Relaxed crystal structures

PbZrO3 (Amm2), relaxed in r2SCAN+rVV10:
{"group": "Amm2", "cell": {"a": 4.122, "b": 5.88, "c": 5.991}, "sites": [["Pb", "2a", 0, 0, 0], ["Zr", "2b", 0.5, 0, 0.4435], ["O", "2a", 0, 0, 0.3917], ["O", "4e", 0.5, 0.2337, 0.1551]]}

HfSnO3 (Amm2), relaxed in r2SCAN+rVV10:
{"group": "Amm2", "cell": {"a": 4.04, "b": 5.86, "c": 5.948}, "sites": [["Sn", "2a", 0, 0, 0], ["Hf", "2b", 0.5, 0, 0.4291], ["O", "2a", 0, 0, 0.361], ["O", "4e", 0.5, 0.2276, 0.131]]}

PbHfO3 (Amm2), relaxed in r2SCAN+rVV10:
{"group": "Amm2", "cell": {"a": 4.105, "b": 5.833, "c": 5.927}, "sites": [["Pb", "2a", 0, 0, 0], ["Hf", "2b", 0.5, 0, 0.4457], ["O", "2a", 0, 0, 0.4012], ["O", "4e", 0.5, 0.2353, 0.1632]]}

PbTiO3 (Amm2), relaxed in r2SCAN+rVV10:
{"group": "Amm2", "cell": {"a": 3.893, "b": 5.596, "c": 5.693}, "sites": [["Pb", "2a", 0, 0, 0], ["Ti", "2b", 0.5, 0, 0.4771], ["O", "2a", 0, 0, 0.4267], ["O", "4e", 0.5, 0.2471, 0.1829]]}

ZrSnO3 (Amm2), relaxed in r2SCAN+rVV10:
{"group": "Amm2", "cell": {"a": 4.044, "b": 5.919, "c": 6.008}, "sites": [["Sn", "2a", 0, 0, 0], ["Zr", "2b", 0.5, 0, 0.4304], ["O", "2a", 0, 0, 0.3546], ["O", "4e", 0.5, 0.2261, 0.1259]]}

PbTiO3 (Amm2), relaxed in r2SCAN:
{"group": "Amm2", "cell": {"a": 3.894, "b": 5.628, "c": 5.753}, "sites": [["Pb", "2a", 0, 0, 0], ["Ti", "2b", 0.5, 0, 0.4742], ["O", "2a", 0, 0, 0.4193], ["O", "4e", 0.5, 0.2481, 0.1753]]}
